Relaxed structures: GaAs0.5Sb0.5/In0.0625Al0.875Ga0.0625As on In0.05Ga0.95As(001)

Each layer is strained to the substrate's lattice, and an alloy is one quasirandom cell.

Bulk In0.0625Al0.875Ga0.0625As, strained in its (001) plane (14 Al, 16 As, 1 Ga and 1 In atoms), relaxed in r2SCAN+rVV10:
32
Lattice="8.0228 0 0 0 8.0228 0 0 0 11.4148" pbc="T T T"
Al 0 4.013 0.711
Al 4.012 4.013 0.714
Al -0.001 8.021 0.714
Al 4.012 8.021 0.716
As 2.006 0.002 2.137
As 6.017 0.001 2.139
As 2.017 4.006 2.116
As 6.007 4.011 2.118
Al 2.023 2.017 3.547
Al 6 2.019 3.544
Ga 2.021 6.003 3.542
Al 6 6.004 3.54
As 0 2.103 4.908
As 8.02 5.923 4.91
As 4.012 2.004 4.995
As 4.013 6.017 4.994
In 0.001 0.001 6.421
Al 4.009 0 6.421
Al 0.003 4.011 6.419
Al 4.01 4.011 6.42
As 2.006 4.011 7.848
As 6.018 4.013 7.846
As 2.103 0 7.935
As 5.919 0 7.934
Al 2.019 2.023 9.299
Al 6.004 2.024 9.298
Al 2.019 6 9.298
Al 6.004 6.001 9.298
As 0.001 2.006 10.704
As 4.011 2.017 10.726
As 0 6.016 10.702
As 4.012 6.006 10.724

A superlattice of the two layers (21 Al, 38 As, 26 Ga, 1 In and 10 Sb atoms), relaxed in r2SCAN:
96
Lattice="8.0228 0 0 0 8.0228 0 0 0 35.3008" pbc="T T T"
Ga 7.958 3.988 0.741
Ga 4.013 -0.001 0.84
Ga 8.021 0.023 0.817
Ga 4.09 4.014 0.77
As 6.037 3.994 2.246
As 1.991 0.022 2.263
As 6.03 0.012 2.253
Sb 1.998 4.002 2.305
Ga 6.077 6.016 3.646
Ga 6.023 2 3.713
Ga 2.006 1.899 3.832
Ga 1.917 6.137 3.767
As 4.05 1.955 5.205
As 7.99 1.971 5.2
As 7.973 6.058 5.194
Sb 4.036 6.046 5.257
Ga 8.016 4.015 6.568
Ga 7.936 0.004 6.682
Ga 4.009 3.88 6.687
Ga 4.121 0.111 6.805
Sb 1.981 0.037 8.28
As 6.066 0.051 8.258
Sb 1.964 3.965 8.263
Sb 6.05 3.983 8.261
Ga 6.018 6.137 9.72
Ga 6.114 1.907 9.841
Ga 2.018 6.007 9.842
Ga 1.889 2.005 9.964
Sb 4.041 1.973 11.427
As 7.971 1.957 11.42
Sb 7.987 6.044 11.402
Sb 4.059 6.06 11.425
Ga 7.911 3.9 12.874
Ga 8.02 0.09 12.997
Ga 4.144 4.014 13.004
Ga 4.006 0.008 13.123
Sb 1.973 3.986 14.426
As 1.959 0.049 14.489
As 6.057 0.033 14.479
As 6.073 3.972 14.481
Ga 6.128 6.021 15.85
Ga 1.875 6.104 15.917
Ga 2 1.944 16.038
Ga 6.031 1.995 15.97
As 4.03 1.976 17.426
As 8.01 1.99 17.45
Sb 4.019 6.035 17.367
As 7.996 6.034 17.438
Al 8.002 0.001 18.89
Al 4.011 3.923 18.891
Al 8.02 4.01 18.855
Al 4.032 0.077 18.959
As 1.989 0.015 20.332
As 2.006 3.989 20.292
As 6.013 3.997 20.298
As 6.034 0.014 20.371
Ga 2.024 5.998 21.729
Al 5.997 5.993 21.74
Al 2.005 2.019 21.762
Al 6.016 2.03 21.771
As 8.021 5.917 23.117
As 4.008 2.007 23.207
As 0.002 2.107 23.152
As 4.012 6.014 23.204
Al 4.008 0 24.645
Al 4.008 4.011 24.644
Al 0.004 4.019 24.655
In 0 8.013 24.655
As 2.009 4.015 26.084
As 6.014 4.016 26.082
As 2.107 -0.001 26.176
As 5.914 8.022 26.175
Al 2.023 2.029 27.545
Al 6 2.028 27.547
Al 2.023 5.996 27.547
Al 5.999 5.998 27.55
As 0.003 2.013 28.954
As 4.008 2.03 28.992
As 0.002 6.011 28.954
As 4.009 5.993 28.989
Al 0.009 0 30.377
Al 0 4.013 30.398
Al 4.013 4.016 30.433
Al 4.005 8.019 30.383
As 2.007 0.001 31.819
As 1.999 4.01 31.839
As 6.025 4.014 31.839
As 6.019 8.021 31.784
Al 6.01 1.982 33.226
Al 6.024 6.042 33.235
Al 2.014 2.001 33.256
Ga 2.003 6.02 33.267
As 8.01 1.983 34.638
As 4.026 1.988 34.674
As 4.031 6.037 34.674
As 8.008 6.037 34.68
